Relaxed structures from a DFT study of gaseous HfEt; name: ethylhafnium

They can include metastable forms and fragments. An ion may have rearranged or come apart. Learned potentials proposed many of the starting structures.

The neutral form of HfEt (2 C, 5 H and 1 Hf atoms, doublet), relaxed in ωB97X-D3(BJ):
8
pbc="F F F"
Hf -0.753 -1.078 2.023
C 0.126 -0.215 -0.781
C -0.038 0.405 0.613
H -0.821 -0.615 -1.159
H 0.84 -1.046 -0.771
H 0.486 0.509 -1.519
H -0.756 1.238 0.602
H 0.915 0.803 0.992

The cation of HfEt (2 C, 5 H and 1 Hf atoms, charge +1, singlet), relaxed in ωB97X-D3(BJ):
8
pbc="F F F"
Hf -1.049 -0.615 1.71
C -0.04 -0.323 -0.657
C 0.207 0.59 0.557
H -0.82 0.058 -1.317
H -0.36 -1.363 -0.391
H 0.873 -0.498 -1.226
H 1.233 0.515 0.936
H -0.044 1.636 0.389

The anion of HfEt (2 C, 5 H and 1 Hf atoms, charge -1, triplet), relaxed in ωB97X-D3(BJ):
8
pbc="F F F"
Hf -0.365 -1.399 -2.142
C -0.404 0.323 0.692
C 0.471 -0.168 -0.465
H -0.867 -0.519 1.219
H 0.136 0.916 1.445
H -1.226 0.948 0.324
H 1.308 -0.788 -0.086
H 0.947 0.687 -0.986
